Relaxed structures from a DFT study of Al(CH3)3 adsorbed on W(110)

They can include metastable forms and reference structures, such as a clean host or a free molecule. Learned potentials proposed many of the starting structures, and made any amorphous part.

A slab (AlC3H9W64), relaxed in rev-vdW-DF2 with the first 32 atoms held:
77
Lattice="10.9878 0 0 -3.6626 10.3594 0 0 0 25" pbc="T T F"
W 0 0 6
W 2.747 0 6
W 5.494 0 6
W 8.241 0 6
W -0.916 2.59 6
W 1.831 2.59 6
W 4.578 2.59 6
W 7.325 2.59 6
W -1.831 5.18 6
W 0.916 5.18 6
W 3.663 5.18 6
W 6.41 5.18 6
W -2.747 7.769 6
W 0 7.769 6
W 2.747 7.769 6
W 5.494 7.769 6
W 0.916 1.295 8.243
W 3.663 1.295 8.243
W 6.41 1.295 8.243
W 9.156 1.295 8.243
W 0 3.885 8.243
W 2.747 3.885 8.243
W 5.494 3.885 8.243
W 8.241 3.885 8.243
W -0.916 6.475 8.243
W 1.831 6.475 8.243
W 4.578 6.475 8.243
W 7.325 6.475 8.243
W -1.831 9.064 8.243
W 0.916 9.064 8.243
W 3.663 9.064 8.243
W 6.41 9.064 8.243
W 2.728 0.012 10.492
W 8.24 -0.001 10.494
W 10.981 0.002 10.503
W -0.895 2.582 10.498
W 1.834 2.592 10.495
W 4.588 2.602 10.461
W 7.336 2.591 10.485
W -1.829 5.176 10.482
W 0.915 5.182 10.494
W 3.66 5.184 10.492
W 6.41 5.181 10.484
W 0 7.771 10.488
W 2.731 7.773 10.49
W 5.483 7.774 10.495
W 8.232 7.756 10.46
W 1.832 10.354 10.491
W 3.698 1.349 12.627
W -0.002 3.897 12.639
W 5.488 3.881 12.645
W 7.327 6.477 12.639
W -1.867 9.007 12.621
W 6.37 1.326 12.654
W 9.115 1.276 12.675
W 2.741 3.913 12.657
W 8.238 3.862 12.656
W -0.914 6.471 12.655
W 1.838 6.502 12.661
W 4.585 6.468 12.658
W 6.422 9.033 12.675
W 0.916 9.095 12.696
W 3.642 9.087 12.697
W 0.942 1.297 12.845
C 5.189 9.921 14.377
Al 2.544 0.107 14.78
H 8.893 0.619 14.78
H 0.092 2.009 14.777
H 4.225 9.516 14.807
H 5.996 9.364 14.926
C 0.894 1.369 15.234
H 0.349 0.656 15.876
H 1.466 2.072 15.86
H 0.416 9.311 16.49
C -0.45 9.986 16.567
H 3.523 0.525 17.123
H -1.23 9.475 17.154

A slab (AlC3H9W64), relaxed in rev-vdW-DF2 with the first 32 atoms held:
77
Lattice="10.9878 0 0 -3.6626 10.3594 0 0 0 25" pbc="T T F"
W 0 0 6
W 2.747 0 6
W 5.494 0 6
W 8.241 0 6
W -0.916 2.59 6
W 1.831 2.59 6
W 4.578 2.59 6
W 7.325 2.59 6
W -1.831 5.18 6
W 0.916 5.18 6
W 3.663 5.18 6
W 6.41 5.18 6
W -2.747 7.769 6
W 0 7.769 6
W 2.747 7.769 6
W 5.494 7.769 6
W 0.916 1.295 8.243
W 3.663 1.295 8.243
W 6.41 1.295 8.243
W 9.156 1.295 8.243
W 0 3.885 8.243
W 2.747 3.885 8.243
W 5.494 3.885 8.243
W 8.241 3.885 8.243
W -0.916 6.475 8.243
W 1.831 6.475 8.243
W 4.578 6.475 8.243
W 7.325 6.475 8.243
W -1.831 9.064 8.243
W 0.916 9.064 8.243
W 3.663 9.064 8.243
W 6.41 9.064 8.243
W 5.479 0.01 10.514
W 8.232 0.005 10.49
W -0.911 2.591 10.479
W 1.843 2.582 10.484
W 4.591 2.58 10.5
W 7.329 2.592 10.482
W -1.833 5.181 10.492
W 0.916 5.175 10.479
W 3.664 5.181 10.48
W 6.405 5.182 10.488
W -0.001 7.765 10.482
W 2.74 7.776 10.49
W 5.493 7.77 10.485
W 8.237 7.773 10.489
W -3.663 10.358 10.481
W -0.903 10.351 10.501
W 0.891 1.286 12.632
W 9.185 1.3 12.633
W 2.748 3.91 12.632
W 5.503 3.913 12.643
W 8.249 3.897 12.641
W 1.835 6.446 12.633
W -0.924 6.462 12.641
W -1.854 9.046 12.643
W 3.683 9.05 12.631
W 3.633 1.315 12.748
W 6.443 1.325 12.738
W 0.006 3.88 12.652
W 4.581 6.479 12.661
W 7.318 6.479 12.666
W 0.898 9.022 12.738
W 6.406 9.06 12.661
H 2.67 2.008 14.633
H 7.485 1.738 14.719
H 0.865 7.904 14.718
Al 5.011 0.341 14.854
C 3.401 1.478 15.311
C 6.74 1.219 15.38
C 1.104 8.779 15.382
H 7.333 0.447 15.893
H 2.748 0.823 15.911
H 3.8 2.301 15.926
H 2.032 8.477 15.892
H 6.449 2.015 16.086
H 0.259 8.781 16.09

A slab (AlC3H9W64), relaxed in rev-vdW-DF2 with the first 32 atoms held:
77
Lattice="10.9878 0 0 -3.6626 10.3594 0 0 0 25" pbc="T T F"
W 0 0 6
W 2.747 0 6
W 5.494 0 6
W 8.241 0 6
W -0.916 2.59 6
W 1.831 2.59 6
W 4.578 2.59 6
W 7.325 2.59 6
W -1.831 5.18 6
W 0.916 5.18 6
W 3.663 5.18 6
W 6.41 5.18 6
W -2.747 7.769 6
W 0 7.769 6
W 2.747 7.769 6
W 5.494 7.769 6
W 0.916 1.295 8.243
W 3.663 1.295 8.243
W 6.41 1.295 8.243
W 9.156 1.295 8.243
W 0 3.885 8.243
W 2.747 3.885 8.243
W 5.494 3.885 8.243
W 8.241 3.885 8.243
W -0.916 6.475 8.243
W 1.831 6.475 8.243
W 4.578 6.475 8.243
W 7.325 6.475 8.243
W -1.831 9.064 8.243
W 0.916 9.064 8.243
W 3.663 9.064 8.243
W 6.41 9.064 8.243
W 5.482 0.011 10.498
W 8.235 0.005 10.493
W 1.841 2.583 10.487
W 4.572 2.589 10.505
W 7.334 2.591 10.477
W 10.07 2.59 10.493
W -1.826 5.178 10.487
W 0.924 5.173 10.496
W 3.657 5.188 10.482
W 6.414 5.177 10.479
W -2.742 7.767 10.489
W 0.01 7.756 10.485
W 2.736 7.781 10.488
W 5.498 7.765 10.486
W -0.906 10.35 10.498
W 7.319 10.35 10.465
W 0.877 1.238 12.642
W 5.511 3.903 12.643
W -0.909 6.463 12.648
W 4.623 6.491 12.616
W 3.721 9.04 12.641
W 6.394 1.285 12.693
W 9.126 1.28 12.673
W -0.037 3.839 12.665
W 8.232 3.866 12.652
W 2.783 3.961 12.738
W 1.815 6.496 12.712
W 7.347 6.467 12.656
W -1.822 9.057 12.66
W 0.937 9.082 12.69
W 6.431 9.076 12.651
W 3.616 1.348 12.751
C 4.954 0.385 14.377
Al 1.825 2.44 14.732
C 2.32 5.21 14.67
H 2.229 6.368 14.689
H 5.922 0.781 14.806
H 1.22 9.692 14.791
H 4.15 0.956 14.922
H 1.468 4.925 15.309
H 3.251 5.11 15.253
C 1.804 2.465 16.698
H 1.771 1.437 17.09
H 0.915 2.993 17.077
H 2.696 2.962 17.11

A slab (AlC3H9W64), relaxed in rev-vdW-DF2 with the first 32 atoms held:
77
Lattice="10.9878 0 0 -3.6626 10.3594 0 0 0 25" pbc="T T F"
W 0 0 6
W 2.747 0 6
W 5.494 0 6
W 8.241 0 6
W -0.916 2.59 6
W 1.831 2.59 6
W 4.578 2.59 6
W 7.325 2.59 6
W -1.831 5.18 6
W 0.916 5.18 6
W 3.663 5.18 6
W 6.41 5.18 6
W -2.747 7.769 6
W 0 7.769 6
W 2.747 7.769 6
W 5.494 7.769 6
W 0.916 1.295 8.243
W 3.663 1.295 8.243
W 6.41 1.295 8.243
W 9.156 1.295 8.243
W 0 3.885 8.243
W 2.747 3.885 8.243
W 5.494 3.885 8.243
W 8.241 3.885 8.243
W -0.916 6.475 8.243
W 1.831 6.475 8.243
W 4.578 6.475 8.243
W 7.325 6.475 8.243
W -1.831 9.064 8.243
W 0.916 9.064 8.243
W 3.663 9.064 8.243
W 6.41 9.064 8.243
W 2.749 -0.001 10.483
W 5.491 0.004 10.488
W 8.239 0.003 10.492
W -0.915 2.586 10.491
W 1.814 2.601 10.502
W 4.561 2.599 10.497
W 7.322 2.589 10.483
W -1.814 5.168 10.494
W 0.931 5.166 10.507
W 3.667 5.182 10.477
W 6.414 5.18 10.478
W -2.746 7.766 10.483
W 0 7.769 10.485
W 2.744 7.774 10.487
W 5.492 7.768 10.491
W 7.322 10.346 10.47
W 0.886 1.245 12.628
W 5.516 3.893 12.639
W 8.216 3.875 12.633
W -0.912 6.499 12.635
W 1.841 6.513 12.632
W 4.594 6.495 12.625
W 3.654 1.282 12.652
W 6.399 1.292 12.661
W 9.136 1.286 12.655
W 7.337 6.476 12.654
W -1.828 9.059 12.654
W 0.917 9.074 12.66
W 3.664 9.075 12.666
W 6.419 9.069 12.654
W -0.017 3.877 12.801
W 2.778 3.903 12.78
H -0.934 4.626 14.688
Al 1.442 2.774 14.866
C -0.159 4.033 15.246
H 4.147 3.957 15.226
C 3.07 4.172 15.154
H 2.92 5.255 15.264
H -0.758 3.354 15.873
H 0.338 4.795 15.869
H 0.778 0.602 16.117
H 2.696 3.757 16.124
H 2.518 0.906 16.289
C 1.529 1.389 16.276
H 1.347 1.837 17.269

A slab (AlC3H9W64), relaxed in rev-vdW-DF2 with the first 32 atoms held:
77
Lattice="10.9878 0 0 -3.6626 10.3594 0 0 0 25" pbc="T T F"
W 0 0 6
W 2.747 0 6
W 5.494 0 6
W 8.241 0 6
W -0.916 2.59 6
W 1.831 2.59 6
W 4.578 2.59 6
W 7.325 2.59 6
W -1.831 5.18 6
W 0.916 5.18 6
W 3.663 5.18 6
W 6.41 5.18 6
W -2.747 7.769 6
W 0 7.769 6
W 2.747 7.769 6
W 5.494 7.769 6
W 0.916 1.295 8.243
W 3.663 1.295 8.243
W 6.41 1.295 8.243
W 9.156 1.295 8.243
W 0 3.885 8.243
W 2.747 3.885 8.243
W 5.494 3.885 8.243
W 8.241 3.885 8.243
W -0.916 6.475 8.243
W 1.831 6.475 8.243
W 4.578 6.475 8.243
W 7.325 6.475 8.243
W -1.831 9.064 8.243
W 0.916 9.064 8.243
W 3.663 9.064 8.243
W 6.41 9.064 8.243
W 2.74 0.007 10.488
W -0.909 2.585 10.497
W 1.823 2.598 10.495
W 4.573 2.595 10.491
W 7.32 2.582 10.467
W -1.828 5.183 10.492
W 0.909 5.183 10.505
W 3.67 5.182 10.477
W 6.407 5.178 10.49
W -2.736 7.761 10.496
W 0.001 7.768 10.482
W 2.753 7.768 10.485
W 5.5 7.767 10.492
W 7.326 10.349 10.476
W 1.831 10.354 10.488
W 4.582 10.357 10.489
W 3.717 1.267 12.649
W 8.208 3.841 12.649
W 1.849 6.49 12.64
W -1.832 9.116 12.633
W 0.937 9.076 12.632
W 0.929 1.313 12.691
W 6.425 1.301 12.654
W 9.158 1.288 12.653
W -0.051 3.908 12.708
W 2.732 3.871 12.691
W 5.466 3.874 12.663
W 7.311 6.449 12.673
W 4.578 6.457 12.654
W 3.681 9.059 12.658
W 6.426 9.061 12.655
W -0.88 6.497 12.782
C 1.251 2.991 14.378
H 1.206 1.937 14.79
H 2.227 3.397 14.786
Al 9.048 5.127 14.822
H -0.472 7.755 14.835
H 0.456 3.543 14.945
C -0.891 6.841 15.294
H -0.089 6.429 15.929
H -1.711 7.214 15.934
H 8.16 3.292 16.412
C 8.654 4.264 16.55
H -1.409 4.106 17.13
H 7.988 4.906 17.149
